Relaxed point defects in Ba7Bi4O (C2/m)

Each is one defect in a periodic cell, named by the atoms that it adds and removes. Nearby atoms may have rearranged, and its site needn't be the most stable one. Unless it was free, the lattice is the bulk crystal's, which may come from another functional.

O in place of one Bi atom (Ba28Bi15O5, charge +1), loosely relaxed in r2SCAN+rVV10:
48
Lattice="0 -11.6177 0 -7.7276 0 9.8146 -10.5777 0 -9.9376" pbc="T T T"
Ba -10.401 -11.509 -9.719
O -10.347 -2.477 -9.702
O -8.887 -10.59 -7.504
Ba -10.896 -8.912 -7.482
Ba -11.264 -3.054 -7.548
Bi -9.09 -5.885 -6.526
Ba -7.67 -9.004 -5.606
Ba -7.464 -3.072 -5.322
Ba -12.182 -5.873 -4.659
Ba -12.459 -0.003 -4.51
Bi -10.56 -2.795 -3.625
Bi -10.584 -8.87 -3.502
Ba -8.574 -5.94 -2.454
Ba -8.513 -0.051 -2.315
Bi -6.051 -8.785 -2.196
Bi -15.108 -5.784 -2.198
Bi -15.21 -0.004 -2.21
Bi -6.03 -2.941 -2.145
Ba -13.336 -8.722 -1.453
Ba -13.3 -2.861 -1.461
Ba -4.238 -5.86 -1.4
Ba -4.168 -0.032 -1.373
O -18.228 -8.599 -0.154
Ba -18.265 -6.111 -0.091
O -9.297 -5.59 -0.119
Ba -9.209 -3.017 -0.099
O -9.204 -11.451 -0.022
Ba -9.161 -8.87 -0.021
Ba -14.063 -5.827 1.29
Ba -4.929 -2.929 1.338
Ba -14.493 -11.493 1.367
Ba -4.857 -8.754 1.384
Bi -12.315 -8.773 2.035
Bi -3.105 -5.831 2.078
Bi -12.419 -2.814 2.078
Bi -3.031 -0.05 2.135
Ba -9.789 -5.869 2.279
Ba -9.889 -0.056 2.336
Bi -7.755 -2.93 3.209
Bi -7.699 -8.711 3.273
Ba -6.158 -5.769 4.544
Ba -6.227 -0.05 4.487
Ba -10.749 -8.717 5.266
Ba -10.689 -2.929 5.266
Bi -9.146 -5.809 6.53
Bi -9.158 -0.025 6.503
Ba -7.102 -8.789 7.376
Ba -7.114 -2.887 7.673

O in place of one Ba atom (Ba27Bi16O5, charge +2), loosely relaxed in r2SCAN+rVV10:
48
Lattice="0 -11.6177 0 -7.7276 0 9.8146 -10.5777 0 -9.9376" pbc="T T T"
O -10.644 -8.256 -9.843
Ba -10.647 -5.754 -9.766
O -10.569 -2.636 -9.646
Ba -11.612 -8.771 -7.682
Ba -11.594 -2.692 -7.348
Bi -9.325 -6.055 -6.099
Bi -9.426 -11.209 -6.049
Ba -6.903 -8.709 -5.462
Ba -7.301 -2.743 -5.412
Ba -12.677 -6.011 -4.682
Bi -10.208 -8.682 -4.35
Bi -10.327 -3.589 -3.94
Ba -8.96 -0.286 -2.459
Ba -8.176 -5.925 -2.442
Bi -5.847 -8.65 -2.223
Bi -15.107 -5.834 -2.152
Bi -6.101 -2.906 -2.243
O -10.683 -2.118 -2.112
Bi -15.333 -11.491 -2.002
Ba -13.06 -2.578 -1.896
Ba -13.064 -8.931 -1.802
Ba -4.3 -0.009 -1.529
Ba -4.134 -5.709 -1.436
O -9.309 -11.103 -0.176
O -9.193 -5.803 -0.173
Ba -9.389 -3.235 -0.207
Ba -8.946 -8.675 -0.127
Ba -0.163 -0.116 0.02
Ba -14.208 -5.824 1.213
Ba -5.12 -2.845 1.206
Ba -14.334 -11.539 1.326
Ba -4.969 -8.66 1.268
Bi -12.217 -8.697 1.756
Bi -12.433 -2.882 1.905
Bi -3.309 -11.603 1.983
Bi -3.251 -5.687 2.061
Ba -9.824 -0.008 2.129
Ba -9.799 -5.867 2.247
Bi -7.692 -8.712 3.248
Bi -7.799 -2.853 3.181
Ba -6.032 -11.603 4.546
Ba -6.256 -5.723 4.494
Ba -10.538 -8.702 5.245
Ba -10.633 -2.869 5.172
Bi -9.084 -5.732 6.529
Bi -9.106 -0.009 6.505
Ba -7.068 -8.651 7.606
Ba -7.004 -2.889 7.689

O in place of one Ba atom (Ba27Bi16O5, charge -2), loosely relaxed in r2SCAN+rVV10:
48
Lattice="0 -11.6177 0 -7.7276 0 9.8146 -10.5777 0 -9.9376" pbc="T T T"
O -10.609 -3.188 -9.806
Ba -11.076 -8.984 -7.726
Ba -11.079 -2.608 -7.59
Bi -9.1 -5.802 -6.544
Bi -8.96 -11.613 -6.325
Ba -7.547 -8.641 -5.268
Ba -7.493 -2.978 -5.267
Ba -12.071 -5.837 -4.669
Ba -12.027 -11.594 -4.544
Bi -10.496 -8.687 -3.297
Bi -10.545 -2.932 -3.31
Ba -8.318 -11.563 -2.431
Bi -15.061 -11.589 -2.27
Ba -8.483 -5.804 -2.259
Bi -15.118 -5.831 -2.216
Bi -5.919 -8.779 -2.035
Bi -5.955 -2.878 -2.048
Ba -13.322 -8.691 -1.461
Ba -13.414 -2.925 -1.492
Ba -3.631 -0.071 -1.392
Ba -4.149 -5.811 -1.275
O -18.255 -8.315 -0.096
Ba -18.27 -5.744 -0.099
O -9.098 -0.149 -0.065
Ba -9.132 -8.774 0.017
Ba -9.119 -2.657 -0.042
O -9.052 -6.244 0.065
Ba -14.253 -0.024 1.231
Ba -14.098 -5.814 1.266
Ba -4.857 -2.939 1.391
Ba -5.022 -8.788 1.49
Bi -12.341 -8.741 2.032
Bi -12.303 -2.9 2.016
Bi -3.087 -11.608 2.188
Bi -3.186 -5.896 2.203
Ba -9.743 -5.749 2.341
Ba -9.894 -0.016 2.317
Bi -7.691 -2.912 3.264
Bi -7.805 -8.879 3.553
Ba -5.893 -0.144 4.472
Ba -6.189 -5.773 4.673
Ba -11.015 -8.427 5.293
Ba -10.69 -2.844 5.378
Bi -9.06 -11.207 5.825
Bi -9.155 -5.778 6.51
O -9.761 -1.439 7.187
Ba -7.03 -8.859 7.631
Ba -7.45 -2.376 7.722

O in place of one Ba atom (Ba27Bi16O5, charge -4), relaxed in r2SCAN+rVV10:
48
Lattice="0 -11.6177 0 -7.7276 0 9.8146 -10.5777 0 -9.9376" pbc="T T T"
Ba -10.592 -5.751 -9.893
Ba -11.214 -2.866 -7.579
Ba -11.437 -8.634 -7.535
Bi -9.19 -0.012 -6.782
Bi -9.225 -5.752 -6.571
Ba -7.74 -8.773 -5.412
Ba -7.67 -2.794 -5.258
Ba -12.223 -5.666 -4.616
Ba -11.942 -0.038 -4.507
Bi -10.732 -8.603 -3.611
Bi -10.539 -2.918 -3.236
Bi -5.864 -8.354 -2.614
Ba -8.521 -5.826 -2.382
Bi -5.793 -3.295 -2.398
Bi -15.159 -11.576 -2.216
Bi -15.131 -5.767 -2.189
Ba -4.959 -0.002 -2.059
Ba -13.224 -8.654 -1.39
Ba -4.02 -5.929 -1.29
Ba -13.26 -2.854 -1.311
Ba -8.822 -9.319 -0.576
Ba -8.466 -1.558 -0.43
O -6.618 -11.321 -0.265
O -9.101 -6.754 -0.252
Ba -0.331 -11.422 -0.019
O -0.177 -8.894 -0.015
O -0.06 -3.211 -0.001
O -9.92 -11.388 0.287
Ba -5.397 -9.47 0.932
Ba -4.885 -2.734 1.104
Ba -14.108 -11.572 1.205
Ba -14.179 -5.743 1.372
Ba -9.709 -5.952 1.854
Bi -3.238 -5.79 2.125
Bi -12.47 -8.612 2.158
Bi -12.439 -2.886 2.158
Bi -3.098 -0.049 2.316
Ba -10.201 -11.495 2.61
Bi -7.729 -2.923 3.008
Bi -7.721 -8.747 3.304
Ba -6.13 -5.825 4.343
Ba -6.219 -0.062 4.483
Ba -10.663 -8.553 5.212
Ba -10.634 -3.095 5.161
Bi -8.973 -5.795 6.504
Bi -9.303 -0.036 6.503
Ba -7.069 -8.705 7.462
Ba -7.081 -2.835 7.523

O in place of one Ba atom (Ba27Bi16O5, charge +1, atomic moments summing to 0.6 μB), loosely relaxed in r2SCAN+rVV10:
48
Lattice="0 -11.6177 0 -7.7276 0 9.8146 -10.5777 0 -9.9376" pbc="T T T"
O -10.628 -8.238 -9.843
Ba -10.632 -5.692 -9.789
O -10.585 -2.629 -9.702
Ba -11.478 -8.721 -7.63
Ba -11.507 -2.689 -7.333
Bi -9.254 -5.734 -6.3
Bi -9.329 -11.228 -6.145
Ba -7.109 -8.524 -5.477
Ba -7.323 -2.748 -5.435
Ba -12.49 -6.1 -4.686
Bi -10.391 -9.045 -4.167
Bi -10.351 -3.502 -3.899
Ba -8.264 -5.953 -2.489
Ba -8.993 -0.328 -2.467
Bi -5.874 -8.637 -2.242
Bi -15.065 -5.859 -2.236
Bi -6.104 -2.938 -2.236
Bi -15.389 -11.53 -1.969
O -10.726 -2.112 -2.044
Ba -13.108 -2.617 -1.873
Ba -13.108 -9.01 -1.784
Ba -4.338 -0.009 -1.535
Ba -4.142 -5.718 -1.418
Ba -8.956 -8.745 -0.169
O -9.181 -5.84 -0.184
Ba -9.366 -3.223 -0.201
O -9.24 -11.208 -0.137
Ba -0.194 -0.089 0.045
Ba -14.188 -5.781 1.169
Ba -5.082 -2.826 1.22
Ba -4.942 -8.65 1.268
Ba -14.325 -11.526 1.373
Bi -12.245 -8.697 1.83
Bi -12.4 -2.862 1.921
Bi -3.268 -11.573 1.991
Bi -3.216 -5.677 2.082
Ba -9.761 -5.885 2.232
Ba -9.792 -0.026 2.17
Bi -7.688 -8.71 3.243
Bi -7.778 -2.854 3.198
Ba -6.024 -11.581 4.548
Ba -6.224 -5.725 4.487
Ba -10.583 -8.702 5.243
Ba -10.656 -2.87 5.173
Bi -9.129 -11.609 6.509
Bi -9.099 -5.73 6.514
Ba -7.095 -8.62 7.602
Ba -7.049 -2.88 7.641

Bi in place of one O atom (Ba28Bi17O3, charge -1), loosely relaxed in r2SCAN+rVV10:
48
Lattice="0 -11.6177 0 -7.7276 0 9.8146 -10.5777 0 -9.9376" pbc="T T T"
Ba -11.245 -2.925 -7.449
Ba -11.309 -8.71 -7.209
Bi -9.13 -11.602 -6.614
Bi -9.139 -5.822 -6.624
Ba -7.523 -8.708 -5.357
Ba -7.557 -2.905 -5.354
Ba -12.136 -5.756 -4.513
Ba -12.14 -0.057 -4.498
Bi -10.597 -8.712 -3.376
Bi -10.537 -2.909 -3.346
Ba -8.42 -5.793 -2.38
Ba -8.419 -0.016 -2.383
Bi -15.199 -11.589 -2.183
Bi -6.1 -8.712 -2.152
Bi -15.185 -5.835 -2.179
Bi -5.898 -2.907 -2.166
Ba -3.96 -11.43 -1.366
Ba -13.352 -8.714 -1.395
Ba -3.954 -5.996 -1.366
Ba -13.392 -2.899 -1.446
Bi -1.746 -8.71 -0.543
Ba -9.127 -2.904 -0.058
O -9.111 -11.607 -0.048
Ba -9.088 -8.713 -0.017
O -9.11 -5.823 -0.046
Ba -0.057 -5.536 -0.005
O -0.087 -2.895 -0.016
Ba -0.065 -0.256 -0.03
Ba -4.897 -2.902 1.247
Ba -14.06 -11.593 1.296
Ba -4.728 -8.711 1.341
Ba -14.051 -5.841 1.303
Bi -12.301 -2.902 1.982
Bi -12.23 -8.718 2.114
Ba -9.709 -11.599 2.338
Ba -9.702 -5.826 2.342
Bi -3.113 -5.661 2.285
Bi -3.117 -0.142 2.307
Bi -7.617 -8.702 3.247
Bi -7.683 -2.9 3.171
Ba -6.033 -5.715 4.423
Ba -6.053 -0.069 4.429
Ba -10.812 -2.905 5.197
Ba -10.644 -8.719 5.417
Bi -9.062 -5.663 6.263
Bi -9.075 -0.14 6.267
Ba -7.004 -8.708 6.978
Ba -7.116 -2.885 7.324

Bi in place of one O atom (Ba28Bi17O3, charge -2, atomic moments summing to 0.2 μB), loosely relaxed in r2SCAN+rVV10:
48
Lattice="0 -11.6177 0 -7.7276 0 9.8146 -10.5777 0 -9.9376" pbc="T T T"
Ba -11.248 -2.905 -7.449
Ba -11.391 -8.718 -7.15
Bi -9.137 -11.595 -6.599
Bi -9.138 -5.829 -6.607
Ba -7.526 -8.709 -5.351
Ba -7.569 -2.902 -5.367
Ba -12.192 -11.606 -4.52
Ba -12.193 -5.828 -4.529
Bi -10.582 -2.91 -3.38
Bi -10.535 -8.714 -3.346
Ba -8.431 -5.809 -2.384
Ba -8.435 -0.002 -2.386
Bi -5.9 -2.908 -2.188
Bi -6.079 -8.716 -2.142
Bi -15.212 -5.777 -2.133
Bi -15.213 -0.022 -2.138
Ba -13.384 -8.705 -1.507
Ba -3.951 -11.423 -1.358
Ba -3.947 -6.005 -1.366
Ba -13.383 -2.898 -1.433
Bi -1.717 -8.708 -0.547
O -9.118 -11.611 -0.047
Ba -9.09 -8.713 -0.047
O -9.109 -5.821 -0.044
Ba -0.052 -5.533 -0.014
Ba -9.126 -2.905 -0.032
O -0.086 -2.897 -0.021
Ba -0.057 -0.259 -0.013
Ba -4.916 -2.897 1.228
Ba -14.072 -11.597 1.295
Ba -14.06 -5.836 1.298
Ba -4.667 -8.716 1.457
Bi -12.296 -2.902 2
Bi -12.256 -8.717 2.089
Bi -3.102 -5.612 2.24
Ba -9.703 -5.801 2.344
Bi -3.096 -0.194 2.259
Ba -9.71 -0.009 2.342
Bi -7.662 -2.898 3.192
Bi -7.645 -8.707 3.256
Ba -5.99 -5.759 4.425
Ba -6.005 -0.024 4.427
Ba -10.804 -2.909 5.206
Ba -10.646 -8.718 5.422
Bi -9.052 -5.67 6.255
Bi -9.062 -0.139 6.256
Ba -6.959 -8.698 6.927
Ba -7.088 -2.894 7.328

Bi in place of one Ba atom (Ba27Bi17O4, charge +1), loosely relaxed in r2SCAN+rVV10:
48
Lattice="0 -11.6177 0 -7.7276 0 9.8146 -10.5777 0 -9.9376" pbc="T T T"
Ba -10.614 -5.802 -9.863
Ba -11.248 -8.716 -7.495
Ba -11.252 -2.899 -7.491
Bi -9.156 0 -6.559
Bi -9.134 -5.806 -6.541
Ba -7.438 -8.658 -5.412
Ba -7.443 -2.955 -5.411
Bi -11.653 -11.613 -4.776
Ba -12.203 -5.819 -4.634
Bi -10.557 -8.851 -3.552
Bi -10.577 -2.76 -3.58
Ba -8.477 -5.805 -2.453
Ba -8.474 -11.614 -2.436
Bi -15.137 -5.816 -2.23
Bi -6.029 -8.709 -2.145
Bi -6.041 -2.92 -2.145
Bi -15.355 -0.004 -2.04
Ba -13.38 -8.847 -1.616
Ba -13.383 -2.775 -1.616
Ba -4.215 -5.811 -1.357
Ba -4.228 -0.015 -1.383
O -9.206 -5.849 -0.152
Ba -9.186 -8.755 -0.057
Ba -9.188 -2.839 -0.073
O -9.163 -0.045 -0.081
Ba -0.15 -0.004 0.027
O -0.092 -8.725 0.063
O -0.094 -2.931 0.061
Ba -14.088 -5.815 1.2
Ba -4.913 -8.749 1.347
Ba -14.145 -0.003 1.329
Ba -4.921 -2.902 1.351
Bi -12.29 -2.89 1.95
Bi -12.287 -8.732 1.952
Ba -9.741 -5.813 2.241
Bi -3.16 -5.82 2.152
Bi -3.088 -0.011 2.225
Ba -9.734 -11.615 2.324
Bi -7.704 -8.735 3.258
Bi -7.705 -2.892 3.266
Ba -6.188 -5.818 4.531
Ba -6.029 0 4.601
Ba -10.717 -8.71 5.2
Ba -10.725 -2.927 5.206
Bi -9.188 -5.816 6.499
Bi -9.203 -0.007 6.461
Ba -7.176 -8.705 7.521
Ba -7.176 -2.912 7.516

Bi in place of one Ba atom (Ba27Bi17O4, charge +3), loosely relaxed in r2SCAN+rVV10:
48
Lattice="0 -11.6177 0 -7.7276 0 9.8146 -10.5777 0 -9.9376" pbc="T T T"
Ba -11.298 -2.804 -7.655
Ba -11.331 -8.709 -7.587
Bi -9.175 -11.596 -6.851
Bi -9.216 -5.814 -6.606
Ba -7.616 -8.655 -5.399
Ba -7.559 -2.963 -5.421
Ba -12.062 -11.614 -4.651
Ba -12.171 -5.779 -4.655
Bi -10.576 -8.756 -3.446
Bi -10.527 -2.841 -3.446
Ba -8.492 -5.822 -2.419
Ba -8.35 -0.009 -2.378
Bi -15.229 -5.729 -2.215
Bi -5.857 -2.744 -2.212
Bi -15.329 -11.571 -1.987
Bi -6.038 -8.756 -2.041
Ba -3.765 -11.46 -1.456
Ba -13.386 -8.608 -1.514
Ba -13.34 -2.911 -1.484
Ba -4.235 -5.773 -1.329
O -9.111 -11.578 -0.084
O -18.211 -9.291 -0.067
Ba -9.265 -8.796 -0.095
O -9.094 -5.885 -0.056
Ba -9.093 -2.913 -0.119
Bi -17.791 -11.401 0.034
Ba -0.035 -5.705 0.009
O -0.109 -3.302 -0.011
Ba -14.168 -5.809 1.255
Ba -4.946 -2.909 1.263
Ba -13.924 -0.002 1.291
Ba -5.211 -8.81 1.504
Bi -12.289 -8.666 1.972
Bi -12.257 -2.98 1.978
Bi -3.127 -11.57 2.075
Bi -3.26 -5.918 2.129
Ba -9.801 -5.839 2.268
Ba -9.835 -0.099 2.25
Bi -7.717 -2.956 3.267
Bi -7.831 -9.144 3.782
Ba -5.838 -0.328 4.53
Ba -6.188 -5.797 4.602
Ba -11.115 -8.367 5.245
Ba -10.76 -2.895 5.152
Bi -9.083 -11.13 5.871
Bi -9.19 -5.745 6.487
Ba -7.116 -8.654 7.498
Ba -7.298 -2.688 7.536

Bi in place of one Ba atom (Ba27Bi17O4, charge -1), loosely relaxed in r2SCAN+rVV10:
48
Lattice="0 -11.6177 0 -7.7276 0 9.8146 -10.5777 0 -9.9376" pbc="T T T"
Ba -11.387 -8.827 -7.39
Ba -11.382 -2.724 -7.398
Bi -9.148 -5.817 -6.67
Bi -9.149 -11.608 -6.514
Ba -7.508 -8.603 -5.443
Ba -7.537 -3.013 -5.416
Ba -12.203 -5.795 -4.674
Bi -11.318 -11.535 -4.339
Bi -10.48 -8.565 -3.478
Bi -10.497 -3.029 -3.466
Ba -8.466 -11.57 -2.514
Ba -8.465 -5.785 -2.381
Bi -5.986 -8.677 -2.265
Bi -15.163 -5.807 -2.219
Bi -6.013 -2.948 -2.242
Bi -15.417 -11.608 -1.946
Ba -13.348 -8.859 -1.686
Ba -13.356 -2.747 -1.694
Ba -4.273 -0.011 -1.558
Ba -4.216 -5.807 -1.396
Ba -9.162 -8.759 -0.061
O -9.078 -6.241 -0.076
Ba -9.178 -2.634 -0.12
O -9.125 -0.149 -0.068
Ba -0.254 -11.503 0.017
O -0.204 -8.982 0.126
Ba -0.135 -5.682 0.158
O -0.19 -3.144 0.153
Ba -4.992 -8.725 1.246
Ba -14.066 -5.806 1.16
Ba -4.968 -2.919 1.233
Ba -14.139 -0.002 1.365
Bi -12.269 -8.729 1.942
Bi -12.266 -2.886 1.922
Bi -3.28 -0.011 1.91
Bi -3.22 -5.823 2.126
Ba -9.673 -5.802 2.228
Ba -9.653 -11.566 2.375
Bi -7.659 -8.733 3.322
Bi -7.678 -2.872 3.263
Ba -6.162 -5.797 4.536
Ba -5.851 -0.007 4.589
Ba -10.711 -8.692 5.188
Ba -10.719 -2.933 5.168
Bi -9.15 -0.012 6.383
Bi -9.178 -5.796 6.49
Ba -7.192 -8.646 7.609
Ba -7.213 -2.88 7.621

Bi in place of one Ba atom (Ba27Bi17O4, charge -3), relaxed in r2SCAN+rVV10:
48
Lattice="0 -11.6177 0 -7.7276 0 9.8146 -10.5777 0 -9.9376" pbc="T T T"
Ba -11.012 -9.132 -7.704
Ba -11.023 -2.486 -7.709
Bi -9.099 -5.815 -6.518
Bi -8.881 -0.007 -6.266
Ba -7.495 -8.615 -5.341
Ba -7.502 -3.016 -5.333
Ba -12.123 -5.817 -4.802
Ba -12.007 -0.01 -4.367
Bi -10.572 -8.653 -3.358
Bi -10.585 -2.977 -3.359
Ba -8.575 -5.806 -2.451
Ba -8.589 -0.021 -2.45
Bi -15.127 -5.822 -2.334
Bi -15.105 -0.004 -2.259
Ba -4.607 -0.003 -2.346
Bi -6.06 -8.561 -2.177
Bi -6.079 -3.053 -2.162
Ba -13.408 -8.662 -1.496
Ba -13.425 -2.969 -1.498
Ba -4.175 -5.797 -1.372
O -9.158 -11.597 -0.078
Bi -2.094 -11.616 -0.071
Ba -9.114 -8.729 -0.072
Ba -18.193 -5.806 -0.051
O -9.176 -5.798 -0.079
Ba -9.118 -2.908 -0.089
O -17.852 -8.305 0.075
O -17.852 -3.306 0.073
Ba -4.668 -8.918 1.195
Ba -14.165 -5.825 1.214
Ba -4.674 -2.689 1.194
Ba -14.244 -0.009 1.207
Bi -12.315 -8.721 1.98
Bi -3.145 -5.8 2.023
Bi -12.319 -2.914 1.982
Ba -9.723 -5.83 2.247
Ba -9.813 -11.612 2.283
Bi -3.254 -11.606 2.8
Bi -7.597 -8.697 3.111
Bi -7.601 -2.906 3.109
Ba -6.218 -11.607 4.544
Ba -6.123 -5.802 4.498
Ba -10.57 -8.532 5.101
Ba -10.573 -3.075 5.102
Bi -9.336 -11.611 6.079
Bi -9.052 -5.799 6.556
Ba -7.255 -9.163 7.831
Ba -7.268 -2.445 7.83

Bi in place of one Ba atom (Ba27Bi17O4, charge -5), loosely relaxed in r2SCAN+rVV10:
48
Lattice="0 -11.6177 0 -7.7276 0 9.8146 -10.5777 0 -9.9376" pbc="T T T"
Ba -10.958 -2.411 -7.802
Ba -10.663 -8.91 -7.72
Bi -9.068 -5.762 -6.298
Bi -8.811 -11.582 -6.019
Ba -7.393 -2.974 -5.351
Ba -7.317 -8.636 -5.184
Ba -12.113 -5.775 -4.769
Ba -12.037 -0.021 -4.632
Bi -10.435 -8.695 -3.411
Bi -10.547 -2.907 -3.333
Bi -14.924 -11.593 -2.582
Bi -15.023 -5.843 -2.6
Ba -8.58 -5.769 -2.42
Ba -8.324 -0.056 -2.397
Bi -5.861 -8.849 -1.978
Bi -5.914 -2.838 -2.042
Ba -13.225 -8.71 -1.628
Ba -13.436 -2.989 -1.524
Ba -4.325 -5.831 -1.3
Ba -3.59 -0.012 -1.154
O -9.185 -11.604 -0.06
Ba -9.087 -8.823 -0.091
O -9.281 -5.808 -0.099
Ba -9.197 -2.826 -0.075
Bi -0.302 -11.381 -0.016
Ba -0.184 -5.777 0.018
O -17.912 -3.468 -0.04
O -16.975 -7.898 0.206
Ba -14.901 -11.561 0.945
Ba -14.978 -6.504 0.853
Ba -4.98 -2.95 1.449
Ba -4.8 -8.796 1.516
Bi -12.464 -8.814 1.887
Bi -12.55 -2.91 1.855
Ba -10.171 -5.828 2.121
Bi -3.139 -5.818 2.093
Ba -10.178 -0.023 2.221
Bi -3.433 -0.143 2.491
Bi -7.816 -8.634 3.141
Bi -7.907 -2.982 3.173
Ba -6.396 -0.004 4.446
Ba -6.42 -5.79 4.55
Ba -10.827 -2.984 5.145
Ba -10.719 -8.641 5.16
Bi -9.46 0 5.913
Bi -9.28 -5.797 6.562
Ba -7.211 -2.38 7.746
Ba -6.916 -8.929 7.849

Bi in place of one Ba atom (Ba27Bi17O4, charge +2, atomic moments summing to 0.6 μB), loosely relaxed in r2SCAN+rVV10:
48
Lattice="0 -11.6177 0 -7.7276 0 9.8146 -10.5777 0 -9.9376" pbc="T T T"
Ba -11.284 -2.815 -7.687
Ba -11.308 -8.706 -7.588
Bi -9.174 -11.575 -6.856
Bi -9.192 -5.806 -6.607
Ba -7.597 -8.652 -5.393
Ba -7.572 -2.946 -5.41
Ba -12.155 -5.783 -4.663
Ba -12.083 -0.004 -4.653
Bi -10.58 -8.762 -3.445
Bi -10.555 -2.842 -3.431
Ba -8.501 -5.827 -2.414
Ba -8.397 -0.005 -2.352
Bi -15.201 -5.776 -2.228
Bi -5.941 -2.802 -2.189
Bi -6.033 -8.745 -2.099
Bi -15.336 -11.566 -2.015
Ba -13.37 -8.631 -1.49
Ba -13.376 -2.922 -1.479
Ba -3.895 -11.538 -1.384
Ba -4.229 -5.779 -1.356
O -18.193 -9.256 -0.09
O -9.116 -5.839 -0.058
Ba -18.29 -5.741 -0.125
Ba -9.129 -2.923 -0.073
O -9.118 -11.551 -0.048
Bi -17.808 -11.375 0
Ba -9.209 -8.772 -0.047
O -0.077 -3.341 -0.023
Ba -13.933 -11.615 1.277
Ba -14.135 -5.802 1.267
Ba -4.95 -2.912 1.3
Ba -5.102 -8.741 1.413
Bi -12.293 -8.672 1.988
Bi -12.266 -2.954 1.989
Bi -3.141 -11.58 2.123
Bi -3.185 -5.867 2.101
Ba -9.753 -5.844 2.298
Ba -9.785 -0.054 2.311
Bi -7.72 -2.935 3.277
Bi -7.791 -8.886 3.54
Ba -5.979 -0.161 4.497
Ba -6.163 -5.789 4.563
Ba -10.993 -8.523 5.249
Ba -10.777 -2.906 5.188
Bi -9.146 -11.386 6.1
Bi -9.188 -5.773 6.482
Ba -7.179 -8.714 7.413
Ba -7.319 -2.694 7.513

Bi in place of one Ba atom (Ba27Bi17O4, charge -2, atomic moments summing to 0.6 μB), loosely relaxed in r2SCAN+rVV10:
48
Lattice="0 -11.6177 0 -7.7276 0 9.8146 -10.5777 0 -9.9376" pbc="T T T"
Ba -10.927 -9.033 -7.773
Ba -10.837 -2.658 -7.788
Bi -9.133 -5.824 -6.452
Bi -8.948 -0.012 -6.314
Ba -7.496 -8.655 -5.33
Ba -7.488 -2.982 -5.313
Ba -12.156 -5.836 -4.779
Ba -12.092 -0.036 -4.644
Bi -10.59 -8.73 -3.41
Bi -10.597 -2.953 -3.397
Ba -8.631 -5.848 -2.455
Ba -8.626 -0.065 -2.464
Bi -15.118 -5.845 -2.41
Bi -15.037 -0.018 -2.395
Bi -6.038 -8.634 -2.125
Bi -6.052 -2.947 -2.117
Ba -4.448 -11.599 -1.511
Ba -13.376 -8.684 -1.514
Ba -13.392 -2.978 -1.506
Ba -4.223 -5.775 -1.384
Bi -1.346 -0.122 -0.223
O -9.212 -11.346 -0.077
Ba -9.169 -8.827 -0.089
Ba -18.216 -5.817 -0.102
O -9.219 -5.533 -0.07
Ba -9.156 -3.016 -0.094
O -17.665 -8.237 0.031
O -17.444 -3.411 0.053
Ba -14.352 -0.023 1.129
Ba -14.349 -5.782 1.154
Ba -4.903 -8.639 1.331
Ba -4.826 -2.888 1.324
Bi -12.373 -8.707 1.984
Bi -3.082 -5.783 2.015
Bi -12.36 -2.915 1.994
Ba -9.88 -5.86 2.25
Ba -9.919 -0.023 2.24
Bi -3.282 -11.548 2.29
Bi -7.764 -8.716 3.22
Bi -7.726 -2.88 3.204
Ba -6.237 -11.598 4.488
Ba -6.244 -5.796 4.545
Ba -10.732 -8.603 5.212
Ba -10.704 -2.985 5.213
Bi -9.298 -11.6 6.332
Bi -9.147 -5.795 6.526
Ba -7.075 -9.061 7.746
Ba -7.035 -2.616 7.751

Ba in place of one O atom (Ba29Bi16O3, charge +2, atomic moments summing to 0.5 μB), relaxed in r2SCAN+rVV10:
48
Lattice="0 -11.6177 0 -7.7276 0 9.8146 -10.5777 0 -9.9376" pbc="T T T"
Ba -11.147 -2.905 -7.397
Ba -11.142 -8.721 -6.997
Bi -9.097 -11.599 -6.522
Bi -9.106 -5.823 -6.53
Ba -7.497 -2.906 -5.386
Ba -7.436 -8.706 -5.324
Ba -12.301 -11.614 -4.6
Ba -12.306 -5.821 -4.61
Bi -10.645 -2.908 -3.468
Bi -10.565 -8.711 -3.409
Ba -8.644 -5.8 -2.476
Ba -8.64 -0.006 -2.481
Bi -15.158 -5.731 -2.217
Bi -6.159 -2.907 -2.166
Bi -15.147 -0.075 -2.215
Bi -5.888 -8.727 -2.04
Ba -13.37 -8.707 -1.519
Ba -4.408 -5.651 -1.429
Ba -13.315 -2.906 -1.388
Ba -4.397 -0.168 -1.421
Ba -2.265 -8.71 -0.855
O -9.158 -11.603 -0.079
Ba -9.112 -8.713 -0.096
O -9.157 -5.828 -0.076
Ba -18.104 -5.465 -0.054
O -18.152 -2.903 -0.078
Ba -9.148 -2.901 -0.063
Ba -18.087 -0.337 -0.06
Ba -14.068 -5.812 1.293
Ba -14.059 -0.002 1.299
Ba -4.847 -2.9 1.378
Ba -5.033 -8.718 1.658
Bi -2.995 -11.545 1.91
Bi -3.011 -5.877 1.903
Bi -12.286 -8.711 1.956
Bi -12.238 -2.909 2.116
Ba -9.79 -5.793 2.264
Ba -9.793 -0.015 2.262
Bi -7.661 -2.897 3.325
Bi -7.848 -8.714 3.355
Ba -6.112 -5.793 4.467
Ba -6.111 -0.004 4.474
Ba -10.843 -8.721 5.112
Ba -10.656 -2.908 5.293
Bi -9.157 -11.462 6.66
Bi -9.156 -5.965 6.656
Ba -6.606 -8.708 6.867
Ba -7.038 -2.897 7.339
